Relaxed structures: bilayer PdCl2

The layers stand free in vacuum.

One layer alone (4 Cl and 2 Pd atoms), relaxed in r2SCAN+rVV10:
6
Lattice="3.795 0 0 0 6.4436 0 0 0 22.68" pbc="T T F"
Cl 0.93 0.035 12.636
Cl 0.968 3.257 12.636
Pd 1.897 1.635 14.002
Pd 0 4.857 14.002
Cl 2.827 0.013 15.369
Cl 2.865 3.234 15.369
